Relaxed point defects in TiHfCa2O6 (R3)

Each is one defect in a periodic cell, named by the atoms that it adds and removes. Nearby atoms may have rearranged, and its site needn't be the most stable one. Unless it was free, the lattice is the bulk crystal's, which may come from another functional.

One O vacancy (Ca16Hf8O47Ti8), relaxed in r2SCAN+U:
79
Lattice="5.4171 9.3827 0 0 -18.7654 0 0 6.2551 -10.0738" pbc="T T T"
Ca 5.414 9.415 -9.663
Ca 2.686 -4.685 -9.624
Ca 5.395 0.011 -9.64
Ca 2.712 4.694 -9.65
O 1.045 -11.203 -8.707
O 1.058 -7.55 -8.708
O 3.783 -6.521 -8.7
O 0.555 -4.736 -8.704
O 3.736 -2.824 -8.71
O 3.208 -0.044 -8.735
O 1.037 1.868 -8.716
O 3.779 2.834 -8.71
O 0.571 4.689 -8.709
O 3.733 6.582 -8.749
O 3.297 9.376 -8.71
Ti 2.711 -7.822 -7.8
Ti 5.405 -3.126 -7.805
Ti 2.689 1.559 -7.811
Ti 5.343 6.193 -7.747
Hf 0.001 -6.285 -7.303
Hf 2.719 -1.568 -7.278
Hf 2.694 7.814 -7.329
Hf 5.413 12.516 -7.304
O 2.065 -9.253 -6.425
O 1.802 -6.558 -6.424
O 4.742 -4.553 -6.43
O 1.574 -2.955 -6.424
O 4.505 -1.843 -6.415
O 2.025 0.132 -6.439
O 4.269 1.663 -6.447
O 1.806 2.856 -6.438
O 1.554 6.394 -6.439
O 4.459 7.493 -6.402
O 4.284 11.093 -6.423
O 4.819 4.746 -6.32
Ca 0.021 -9.387 -5.465
Ca 2.684 -4.694 -5.487
Ca 2.721 4.7 -5.472
Ca 5.395 9.351 -5.499
Ca 2.72 -7.815 -4.612
Ca 0.014 -3.137 -4.591
Ca 5.41 -3.139 -4.609
Ca 2.701 1.556 -4.626
O 1.085 -14.343 -3.669
O 1.051 -10.669 -3.655
O 3.781 -9.654 -3.665
O 0.586 -7.841 -3.664
O 3.765 -5.963 -3.668
O 1.081 -4.977 -3.659
O 3.28 -3.143 -3.671
O 1.055 -1.27 -3.675
O 3.786 -0.272 -3.669
O 0.577 1.555 -3.68
O 3.756 3.398 -3.652
O 3.297 6.241 -3.655
Ti 0.005 -15.634 -2.766
Ti 2.711 -10.949 -2.753
Ti 0.001 -6.265 -2.762
Ti 2.711 -1.564 -2.764
Hf 2.705 -4.691 -2.267
Hf 0.009 0.001 -2.286
Hf 5.415 -0.003 -2.264
Hf 2.712 4.692 -2.264
O 2.064 -12.374 -1.378
O 1.789 -9.662 -1.372
O 4.789 -7.681 -1.394
O 1.571 -6.117 -1.383
O 4.499 -4.975 -1.384
O 2.044 -2.993 -1.391
O 4.271 -1.425 -1.393
O 1.799 -0.284 -1.392
O 4.773 1.699 -1.378
O 1.558 3.292 -1.38
O 4.513 4.414 -1.382
O 4.269 7.992 -1.381
Ca 2.758 -7.825 -0.486
Ca 0.005 -12.512 -0.439
Ca 2.701 1.57 -0.448
Ca 5.404 6.279 -0.441
